Relaxed surfaces of Ba6CaNi2W3O18 (P-3m1)

Miller indices refer to the conventional cell with roughly a = 5.8 Å, c = 14.2 Å. A slab's termination, or an adsorbate's site, needn't be the most stable one. Unless it was free, the lattice is the bulk crystal's, which may come from another functional.

A (0001) slab with O added as an adsorbate (12 Ba, 2 Ca, 4 Ni, 37 O and 6 W atoms), relaxed in r2SCAN+U with the first 19 atoms held:
61
Lattice="5.7858 0 0 0 10.0214 0 0 0 30.0355" pbc="T T F"
Ni 0.003 3.336 7.189
O 1.506 2.467 7.801
O 4.293 2.458 7.804
O 0.001 5.069 7.778
Ba 0.008 9.865 7.789
O 2.889 0.12 7.898
Ba 2.893 5.207 7.911
O 1.369 7.463 7.909
O 4.422 7.465 7.909
W 2.895 1.618 8.936
W 0.001 6.736 8.912
O 1.557 0.899 10.082
O 4.229 0.899 10.082
O 2.893 3.213 10.082
O 1.336 5.91 10.082
O 4.45 5.91 10.082
O 0 8.224 10.082
Ba 0 3.34 10.167
Ba 2.893 8.351 10.167
Ca 2.892 5.003 11.447
Ca 0.002 0.004 11.455
Ba 2.891 1.688 12.73
Ba 0.003 6.657 12.7
O 0 1.791 12.81
O 1.347 4.094 12.827
O 4.461 4.109 12.808
O 2.907 6.807 12.809
O 1.572 9.132 12.784
O 4.242 9.125 12.801
W 5.779 3.34 13.946
W 2.898 8.351 13.912
O 4.384 2.537 15.027
O 0.001 4.933 15.032
O 1.5 7.566 15.005
O 4.277 7.58 15.038
O 2.883 9.955 15.025
O 1.36 2.516 15.052
Ba 2.893 5.015 15.132
Ba 0.01 10.013 15.07
Ni 2.853 1.679 16.224
Ni 0.011 6.67 16.263
Ba 2.859 8.281 17.326
O 4.38 0.814 17.423
O 2.867 3.421 17.429
O 4.294 5.824 17.446
O 1.367 0.736 17.521
Ba 0.003 3.378 17.466
O 1.528 5.854 17.458
O 0.081 8.403 17.583
W 5.643 0.076 18.549
W 2.91 4.945 18.623
O 4.248 4.171 19.595
O 1.532 4.262 19.621
Ba 5.783 6.499 19.635
O 4.299 9.253 19.613
O 0.043 1.469 19.685
O 2.997 6.578 19.726
Ba 2.76 1.76 19.861
O 1.277 9.093 19.856
Ni 2.922 8.279 20.501
O 1.719 9.617 21.187

A (0001) slab with O added as an adsorbate (12 Ba, 2 Ca, 4 Ni, 37 O and 6 W atoms, net moment 2 μB), relaxed in r2SCAN+U with the first 19 atoms held:
61
Lattice="5.7858 0 0 0 10.0214 0 0 0 30.0355" pbc="T T F"
Ni 0.003 3.336 7.189
O 1.506 2.467 7.801
O 4.293 2.458 7.804
O 0.001 5.069 7.778
Ba 0.008 9.865 7.789
O 2.889 0.12 7.898
Ba 2.893 5.207 7.911
O 1.369 7.463 7.909
O 4.422 7.465 7.909
W 2.895 1.618 8.936
W 0.001 6.736 8.912
O 1.557 0.899 10.082
O 4.229 0.899 10.082
O 2.893 3.213 10.082
O 1.336 5.91 10.082
O 4.45 5.91 10.082
O 0 8.224 10.082
Ba 0 3.34 10.167
Ba 2.893 8.351 10.167
Ca 2.898 5.001 11.448
Ca 5.781 0.011 11.457
Ba 0.004 6.658 12.673
O 2.86 6.834 12.741
Ba 2.898 1.691 12.753
O 5.784 1.821 12.817
O 1.341 4.112 12.823
O 1.511 9.132 12.815
O 4.179 9.15 12.762
O 4.456 4.135 12.862
W 2.882 8.344 13.887
W 0.02 3.348 13.961
O 4.266 7.535 14.939
O 1.406 2.542 15.043
O 1.481 7.496 14.999
O 2.886 9.929 15.016
O 4.431 2.543 15.063
O 0.049 4.974 15.067
Ba 0.007 10 15.108
Ba 2.935 5.008 15.156
Ni 0.052 6.672 16.208
Ni 2.916 1.645 16.26
O 0.059 8.291 17.278
Ba 2.942 8.288 17.318
O 1.4 0.739 17.448
O 4.505 5.877 17.351
O 4.443 0.727 17.463
Ba 0.02 3.322 17.479
O 2.958 3.43 17.473
O 1.651 5.804 17.466
W 0.039 10.004 18.602
W 2.892 4.936 18.706
O 4.478 9.035 19.542
O 1.406 9.059 19.526
O 4.38 4.295 19.55
Ba 0.02 6.599 19.595
O 0.035 1.421 19.676
O 1.634 4.172 19.712
O 2.968 6.612 19.685
Ba 2.947 1.634 19.893
Ni 2.938 8.378 20.538
O 2.859 9.703 21.796

A (0001) slab with O added as an adsorbate (12 Ba, 2 Ca, 4 Ni, 37 O and 6 W atoms, net moment 2 μB), relaxed in r2SCAN+U with the first 19 atoms held:
61
Lattice="5.7858 0 0 0 10.0214 0 0 0 30.0355" pbc="T T F"
Ni 0.003 3.336 7.189
O 1.506 2.467 7.801
O 4.293 2.458 7.804
O 0.001 5.069 7.778
Ba 0.008 9.865 7.789
O 2.889 0.12 7.898
Ba 2.893 5.207 7.911
O 1.369 7.463 7.909
O 4.422 7.465 7.909
W 2.895 1.618 8.936
W 0.001 6.736 8.912
O 1.557 0.899 10.082
O 4.229 0.899 10.082
O 2.893 3.213 10.082
O 1.336 5.91 10.082
O 4.45 5.91 10.082
O 0 8.224 10.082
Ba 0 3.34 10.167
Ba 2.893 8.351 10.167
Ca 2.893 5.002 11.448
Ca 0 0.013 11.455
Ba 2.893 1.686 12.739
Ba 0.001 6.665 12.688
O 2.892 6.84 12.75
O 5.784 1.813 12.803
O 1.341 4.115 12.845
O 4.445 4.118 12.849
O 1.559 9.161 12.798
O 4.228 9.156 12.793
W 2.893 8.353 13.895
W 0 3.341 13.962
O 1.509 7.545 14.974
O 4.276 7.543 14.972
O 2.896 9.944 15.048
O 1.379 2.511 15.057
O 4.405 2.513 15.059
O 0.003 4.917 15.068
Ba 2.892 5.023 15.121
Ba 0 10.011 15.086
Ni 2.891 1.677 16.239
Ni 0 6.697 16.246
Ba 2.894 8.304 17.304
O 2.884 3.456 17.433
O 5.781 8.451 17.366
Ba 5.784 3.372 17.485
O 1.514 5.873 17.457
O 4.271 5.865 17.454
O 1.389 0.787 17.568
O 4.398 0.793 17.572
W 5.783 0 18.596
W 2.89 4.997 18.602
O 1.543 4.262 19.612
O 4.233 4.25 19.608
O 1.343 8.922 19.593
O 4.442 8.942 19.609
Ba 5.782 6.53 19.669
O 2.901 6.666 19.746
O 0.014 1.339 19.805
Ba 2.883 1.835 19.849
Ni 2.889 8.408 20.426
O 2.882 9.723 21.587

A (0001) slab with O2H added as an adsorbate (12 Ba, 2 Ca, 1 H, 4 Ni, 38 O and 6 W atoms, net moment 1 μB), relaxed in r2SCAN+U with the first 19 atoms held:
63
Lattice="5.7858 0 0 0 10.0214 0 0 0 30.0355" pbc="T T F"
Ni 0.003 3.336 7.189
O 1.506 2.467 7.801
O 4.293 2.458 7.804
O 0.001 5.069 7.778
Ba 0.008 9.865 7.789
O 2.889 0.12 7.898
Ba 2.893 5.207 7.911
O 1.369 7.463 7.909
O 4.422 7.465 7.909
W 2.895 1.618 8.936
W 0.001 6.736 8.912
O 1.557 0.899 10.082
O 4.229 0.899 10.082
O 2.893 3.213 10.082
O 1.336 5.91 10.082
O 4.45 5.91 10.082
O 0 8.224 10.082
Ba 0 3.34 10.167
Ba 2.893 8.351 10.167
Ca 2.893 5.002 11.447
Ca 0 0.01 11.455
Ba 2.893 1.689 12.739
Ba -0.001 6.661 12.693
O 5.784 1.808 12.805
O 1.332 4.117 12.83
O 4.441 4.115 12.85
O 2.882 6.83 12.766
O 4.221 9.148 12.787
O 1.552 9.151 12.802
W 2.891 8.351 13.899
W 0.003 3.341 13.959
O 1.395 2.522 15.039
O 4.279 7.542 14.975
O 1.51 7.555 14.999
O 2.902 9.943 15.043
O 4.417 2.512 15.059
O 0.007 4.92 15.065
Ba 2.892 5.022 15.128
Ba 5.782 10.012 15.079
Ni 2.908 1.674 16.239
Ni 5.783 6.685 16.255
Ba 2.914 8.301 17.304
O 2.899 3.436 17.438
O 5.727 8.435 17.42
O 1.364 0.82 17.489
Ba 0.013 3.367 17.484
O 1.516 5.859 17.472
O 4.269 5.863 17.468
O 4.392 0.794 17.565
W 0.051 0.009 18.563
W 2.902 4.963 18.617
O 1.423 9.07 19.539
O 1.557 4.225 19.617
O 4.262 4.23 19.604
Ba 0.03 6.539 19.673
O 4.428 9.066 19.735
O 0.008 1.345 19.806
O 2.887 6.616 19.764
Ba 2.983 1.793 19.86
Ni 2.943 8.34 20.449
H 1.017 9.993 21.455
O 1.791 0.122 22.037
O 2.381 8.846 22.131

A (0001) slab with O2H added as an adsorbate (12 Ba, 2 Ca, 1 H, 4 Ni, 38 O and 6 W atoms, net moment 1 μB), relaxed in r2SCAN+U with the first 19 atoms held:
63
Lattice="5.7858 0 0 0 10.0214 0 0 0 30.0355" pbc="T T F"
Ni 0.003 3.336 7.189
O 1.506 2.467 7.801
O 4.293 2.458 7.804
O 0.001 5.069 7.778
Ba 0.008 9.865 7.789
O 2.889 0.12 7.898
Ba 2.893 5.207 7.911
O 1.369 7.463 7.909
O 4.422 7.465 7.909
W 2.895 1.618 8.936
W 0.001 6.736 8.912
O 1.557 0.899 10.082
O 4.229 0.899 10.082
O 2.893 3.213 10.082
O 1.336 5.91 10.082
O 4.45 5.91 10.082
O 0 8.224 10.082
Ba 0 3.34 10.167
Ba 2.893 8.351 10.167
Ca 2.891 5.002 11.448
Ca 0 0.004 11.454
Ba 2.889 1.686 12.732
Ba 0 6.657 12.695
O 0.003 1.786 12.818
O 1.352 4.088 12.841
O 4.464 4.101 12.796
O 2.907 6.81 12.805
O 1.569 9.132 12.781
O 4.239 9.13 12.805
W 5.772 3.337 13.95
W 2.892 8.352 13.914
O 4.365 2.54 15.02
O 5.769 4.934 15.026
O 1.489 7.565 14.996
O 4.267 7.581 15.038
O 2.872 9.957 15.028
O 1.338 2.513 15.078
Ba 2.882 5.014 15.127
Ba 0.005 10.011 15.063
Ni 2.85 1.682 16.238
Ni 5.777 6.67 16.246
Ba 2.839 8.291 17.341
O 4.413 0.829 17.402
O 2.871 3.423 17.441
O 1.498 5.837 17.424
O 4.271 5.834 17.437
Ba 5.772 3.389 17.477
O 1.409 0.702 17.587
O 0.062 8.408 17.565
W 5.635 0.066 18.541
W 2.879 4.974 18.609
O 4.217 4.24 19.616
O 1.51 4.27 19.608
Ba 5.769 6.516 19.627
O 4.285 9.253 19.59
O 0.027 1.452 19.703
O 2.885 6.648 19.656
Ba 2.792 1.831 19.921
O 1.223 9.094 20.038
Ni 2.947 8.289 20.613
H 0.991 9.602 20.829
O 2.372 0.421 22.238
O 3.006 9.285 22.249

A (0001) slab with O2H added as an adsorbate (12 Ba, 2 Ca, 1 H, 4 Ni, 38 O and 6 W atoms, net moment 1 μB), relaxed in r2SCAN+U with the first 19 atoms held:
63
Lattice="5.7858 0 0 0 10.0214 0 0 0 30.0355" pbc="T T F"
Ni 0.003 3.336 7.189
O 1.506 2.467 7.801
O 4.293 2.458 7.804
O 0.001 5.069 7.778
Ba 0.008 9.865 7.789
O 2.889 0.12 7.898
Ba 2.893 5.207 7.911
O 1.369 7.463 7.909
O 4.422 7.465 7.909
W 2.895 1.618 8.936
W 0.001 6.736 8.912
O 1.557 0.899 10.082
O 4.229 0.899 10.082
O 2.893 3.213 10.082
O 1.336 5.91 10.082
O 4.45 5.91 10.082
O 0 8.224 10.082
Ba 0 3.34 10.167
Ba 2.893 8.351 10.167
Ca 2.894 5.001 11.446
Ca 0.001 0.007 11.457
Ba 2.894 1.686 12.734
Ba 0.001 6.661 12.697
O 0.005 1.793 12.817
O 1.341 4.101 12.828
O 4.452 4.101 12.823
O 2.896 6.813 12.791
O 1.562 9.136 12.787
O 4.228 9.135 12.788
W 2.893 8.353 13.902
W 0.001 3.339 13.955
O 4.401 2.526 15.048
O 5.783 4.93 15.038
O 1.507 7.567 15.003
O 4.279 7.568 15.003
O 2.893 9.956 15.027
O 1.381 2.526 15.056
Ba 2.891 5.021 15.113
Ba 0 10.013 15.103
Ni 2.902 1.666 16.224
Ni 0 6.684 16.26
Ba 2.901 8.313 17.308
O 1.507 5.833 17.427
O 4.264 5.848 17.439
O 1.398 0.773 17.522
O 4.428 0.776 17.503
O 2.894 3.41 17.452
Ba 5.784 3.364 17.483
O 5.785 8.408 17.508
W 0.024 0.024 18.61
W 2.884 4.972 18.586
O 1.537 4.271 19.611
O 4.231 4.273 19.612
O 5.772 1.472 19.711
Ba 5.777 6.543 19.696
O 2.859 6.674 19.657
O 1.403 9.172 19.731
O 4.355 9.194 19.706
Ba 2.917 1.79 19.755
Ni 2.921 8.324 20.451
O 2.941 8.327 22.286
O 4.18 7.626 22.516
H 4.754 8.352 22.805

A (0001) slab with O2H added as an adsorbate (12 Ba, 2 Ca, 1 H, 4 Ni, 38 O and 6 W atoms, net moment 1 μB), relaxed in r2SCAN+U with the first 19 atoms held:
63
Lattice="5.7858 0 0 0 10.0214 0 0 0 30.0355" pbc="T T F"
Ni 0.003 3.336 7.189
O 1.506 2.467 7.801
O 4.293 2.458 7.804
O 0.001 5.069 7.778
Ba 0.008 9.865 7.789
O 2.889 0.12 7.898
Ba 2.893 5.207 7.911
O 1.369 7.463 7.909
O 4.422 7.465 7.909
W 2.895 1.618 8.936
W 0.001 6.736 8.912
O 1.557 0.899 10.082
O 4.229 0.899 10.082
O 2.893 3.213 10.082
O 1.336 5.91 10.082
O 4.45 5.91 10.082
O 0 8.224 10.082
Ba 0 3.34 10.167
Ba 2.893 8.351 10.167
Ca 2.894 5.001 11.446
Ca 0.003 0.005 11.457
Ba 2.894 1.685 12.729
Ba 0.003 6.661 12.698
O 0.011 1.784 12.823
O 1.347 4.097 12.835
O 4.46 4.09 12.801
O 2.909 6.806 12.804
O 1.571 9.129 12.782
O 4.236 9.129 12.792
W 2.898 8.352 13.907
W 5.781 3.338 13.95
O 4.385 2.531 15.036
O 5.761 4.934 15.025
O 1.505 7.567 14.999
O 4.281 7.579 15.023
O 2.892 9.96 15.023
O 1.366 2.53 15.068
Ba 2.889 5.02 15.111
Ba 0.008 10.013 15.097
Ni 2.884 1.664 16.217
Ni 0 6.676 16.26
Ba 2.884 8.309 17.322
O 1.498 5.79 17.382
O 1.417 0.752 17.521
O 4.463 0.793 17.476
O 2.905 3.403 17.462
Ba 5.767 3.37 17.478
O 4.257 5.855 17.457
O 0.066 8.394 17.535
W 5.776 0.022 18.605
W 2.859 4.965 18.591
O 1.506 4.253 19.597
O 4.2 4.299 19.639
O 2.725 6.691 19.602
O 4.361 9.216 19.639
O 0.054 1.463 19.717
Ba 2.857 1.765 19.733
Ba 5.739 6.561 19.688
O 1.469 9.215 19.809
Ni 2.919 8.295 20.478
O 3.951 7.549 21.818
O 4.075 8.71 22.641
H 3.418 8.524 23.328

A (0001) slab with O2H added as an adsorbate (12 Ba, 2 Ca, 1 H, 4 Ni, 38 O and 6 W atoms, net moment 1 μB), relaxed in r2SCAN+U with the first 19 atoms held:
63
Lattice="5.7858 0 0 0 10.0214 0 0 0 30.0355" pbc="T T F"
Ni 0.003 3.336 7.189
O 1.506 2.467 7.801
O 4.293 2.458 7.804
O 0.001 5.069 7.778
Ba 0.008 9.865 7.789
O 2.889 0.12 7.898
Ba 2.893 5.207 7.911
O 1.369 7.463 7.909
O 4.422 7.465 7.909
W 2.895 1.618 8.936
W 0.001 6.736 8.912
O 1.557 0.899 10.082
O 4.229 0.899 10.082
O 2.893 3.213 10.082
O 1.336 5.91 10.082
O 4.45 5.91 10.082
O 0 8.224 10.082
Ba 0 3.34 10.167
Ba 2.893 8.351 10.167
Ca 2.893 5.004 11.448
Ca 5.784 0.001 11.455
Ba 2.893 1.684 12.723
Ba 5.784 6.659 12.702
O 5.78 1.78 12.815
O 1.324 4.089 12.791
O 4.436 4.083 12.823
O 2.878 6.804 12.821
O 1.549 9.13 12.805
O 4.219 9.123 12.783
W 0.005 3.337 13.94
W 2.889 8.354 13.922
O 1.398 2.532 15.026
O 0.007 4.94 15.004
O 1.507 7.593 15.044
O 4.286 7.577 15.014
O 2.91 9.965 15.026
O 4.428 2.518 15.062
Ba 2.893 5.01 15.126
Ba 5.775 10.012 15.064
Ni 2.913 1.695 16.216
Ni 5.778 6.675 16.26
O 1.407 0.77 17.437
O 2.886 3.391 17.445
O 1.501 5.813 17.397
O 4.27 5.819 17.403
Ba 2.929 8.282 17.356
Ba 5.78 3.415 17.463
O 4.385 0.715 17.587
O 5.72 8.404 17.594
W 0.123 0.078 18.552
W 2.87 5.005 18.602
O 1.533 4.247 19.596
O 4.233 4.249 19.588
O 2.872 6.644 19.605
O 0.036 1.503 19.677
Ba 5.743 6.488 19.731
O 1.377 9.202 19.718
Ba 2.988 1.876 19.784
O 4.378 9.279 19.998
Ni 2.779 8.283 20.637
H 4.94 9.184 20.785
O 4.976 7.673 22.188
O 3.659 7.734 22.253

A (0001) slab with O2H added as an adsorbate (12 Ba, 2 Ca, 1 H, 4 Ni, 38 O and 6 W atoms, net moment 1 μB), relaxed in r2SCAN+U with the first 19 atoms held:
63
Lattice="5.7858 0 0 0 10.0214 0 0 0 30.0355" pbc="T T F"
Ni 0.003 3.336 7.189
O 1.506 2.467 7.801
O 4.293 2.458 7.804
O 0.001 5.069 7.778
Ba 0.008 9.865 7.789
O 2.889 0.12 7.898
Ba 2.893 5.207 7.911
O 1.369 7.463 7.909
O 4.422 7.465 7.909
W 2.895 1.618 8.936
W 0.001 6.736 8.912
O 1.557 0.899 10.082
O 4.229 0.899 10.082
O 2.893 3.213 10.082
O 1.336 5.91 10.082
O 4.45 5.91 10.082
O 0 8.224 10.082
Ba 0 3.34 10.167
Ba 2.893 8.351 10.167
Ca 2.893 5.004 11.447
Ca 5.785 0.002 11.455
Ba 2.893 1.685 12.723
Ba 5.784 6.66 12.7
O 5.781 1.781 12.815
O 1.327 4.091 12.795
O 4.438 4.086 12.822
O 2.879 6.805 12.819
O 1.551 9.132 12.803
O 4.22 9.125 12.784
W 0.004 3.338 13.941
W 2.89 8.355 13.92
O 1.396 2.533 15.029
O 0.006 4.94 15.007
O 1.507 7.593 15.041
O 4.285 7.576 15.013
O 2.91 9.965 15.026
O 4.425 2.52 15.061
Ba 2.892 5.012 15.123
Ba 5.777 10.013 15.066
Ni 2.915 1.694 16.217
Ni 5.778 6.677 16.259
O 1.41 0.773 17.441
O 2.886 3.398 17.447
O 1.5 5.817 17.399
O 4.269 5.824 17.408
Ba 2.929 8.288 17.352
Ba 5.78 3.413 17.462
O 4.391 0.725 17.579
O 5.719 8.408 17.583
W 0.122 0.076 18.554
W 2.869 5.008 18.601
O 1.531 4.253 19.597
O 4.23 4.258 19.594
O 2.863 6.653 19.606
O 0.035 1.504 19.674
Ba 5.746 6.491 19.724
O 1.38 9.197 19.709
Ba 2.99 1.871 19.779
O 4.374 9.282 19.981
Ni 2.784 8.28 20.632
H 4.925 9.142 20.776
O 3.715 7.728 22.236
O 5.032 7.808 22.155

A (0001) slab with O2H added as an adsorbate (12 Ba, 2 Ca, 1 H, 4 Ni, 38 O and 6 W atoms, net moment 1 μB), relaxed in r2SCAN+U with the first 19 atoms held:
63
Lattice="5.7858 0 0 0 10.0214 0 0 0 30.0355" pbc="T T F"
Ni 0.003 3.336 7.189
O 1.506 2.467 7.801
O 4.293 2.458 7.804
O 0.001 5.069 7.778
Ba 0.008 9.865 7.789
O 2.889 0.12 7.898
Ba 2.893 5.207 7.911
O 1.369 7.463 7.909
O 4.422 7.465 7.909
W 2.895 1.618 8.936
W 0.001 6.736 8.912
O 1.557 0.899 10.082
O 4.229 0.899 10.082
O 2.893 3.213 10.082
O 1.336 5.91 10.082
O 4.45 5.91 10.082
O 0 8.224 10.082
Ba 0 3.34 10.167
Ba 2.893 8.351 10.167
Ca 2.894 5.004 11.447
Ca 0.001 0.011 11.456
Ba 2.894 1.685 12.739
Ba 0.001 6.666 12.691
O 2.913 6.852 12.738
O 0.014 1.824 12.783
O 4.446 4.119 12.845
O 1.562 9.162 12.801
O 4.231 9.178 12.817
O 1.343 4.132 12.853
W 2.892 8.351 13.901
W 0.001 3.339 13.953
O 1.38 2.507 15.049
O 4.408 2.491 15.038
O 1.51 7.518 14.958
O 4.277 7.543 14.98
O 5.774 4.905 15.077
Ba 2.892 5.017 15.123
O 2.873 9.932 15.073
Ba 5.782 10.015 15.092
Ni 2.898 1.677 16.249
Ni 0.006 6.683 16.248
Ba 2.894 8.284 17.304
O 0.087 8.464 17.331
O 2.923 3.447 17.4
Ba 5.777 3.356 17.451
O 1.512 5.843 17.462
O 4.269 5.879 17.48
O 4.409 0.77 17.589
O 1.35 0.88 17.657
W 2.899 4.971 18.609
W 0.007 9.942 18.613
O 4.476 8.717 19.445
O 1.549 4.161 19.572
O 4.249 4.216 19.597
O 1.418 9.039 19.638
Ba 0.036 6.457 19.704
Ba 2.854 1.802 19.789
O 2.823 6.574 19.793
O 5.541 1.099 20.013
Ni 2.974 8.338 20.435
H 5.041 0.294 21.361
O 3.243 9.773 21.605
O 4.555 9.769 22.068

A (0001) slab (12 Ba, 2 Ca, 4 Ni, 36 O and 6 W atoms), relaxed in r2SCAN+U with the first 19 atoms held:
60
Lattice="5.7858 0 0 0 10.0214 0 0 0 30.0355" pbc="T T F"
Ni 0.003 3.336 7.189
O 1.506 2.467 7.801
O 4.293 2.458 7.804
O 0.001 5.069 7.778
Ba 0.008 9.865 7.789
O 2.889 0.12 7.898
Ba 2.893 5.207 7.911
O 1.369 7.463 7.909
O 4.422 7.465 7.909
W 2.895 1.618 8.936
W 0.001 6.736 8.912
O 1.557 0.899 10.082
O 4.229 0.899 10.082
O 2.893 3.213 10.082
O 1.336 5.91 10.082
O 4.45 5.91 10.082
O 0 8.224 10.082
Ba 0 3.34 10.167
Ba 2.893 8.351 10.167
Ca 2.893 5 11.446
Ca 0.001 0.008 11.457
Ba 2.893 1.69 12.736
Ba 0 6.658 12.697
O 0.003 1.795 12.814
O 1.336 4.105 12.826
O 4.446 4.101 12.83
O 2.896 6.812 12.791
O 1.558 9.133 12.788
O 4.226 9.136 12.785
W 2.893 8.353 13.895
W 0 3.338 13.954
O 0 4.93 15.041
O 1.508 7.565 15.003
O 4.28 7.57 15.004
O 2.891 9.953 15.025
O 1.382 2.525 15.051
O 4.406 2.52 15.052
Ba 2.892 5.016 15.123
Ba 5.785 10.014 15.115
Ni 2.891 1.665 16.23
Ni -0.001 6.689 16.253
Ba 2.892 8.318 17.281
O 2.894 3.416 17.447
O 1.515 5.852 17.447
O 4.265 5.858 17.446
O 1.387 0.763 17.516
O 4.389 0.751 17.521
Ba 5.784 3.359 17.476
O 0.004 8.409 17.523
W 0 0.037 18.637
W 2.89 4.974 18.609
O 1.538 4.248 19.607
O 4.245 4.255 19.608
Ba 5.784 6.55 19.61
O 5.772 1.534 19.667
Ba 2.891 1.798 19.714
O 2.886 6.609 19.739
O 1.375 9.236 19.787
O 4.43 9.208 19.79
Ni 2.893 8.354 20.311
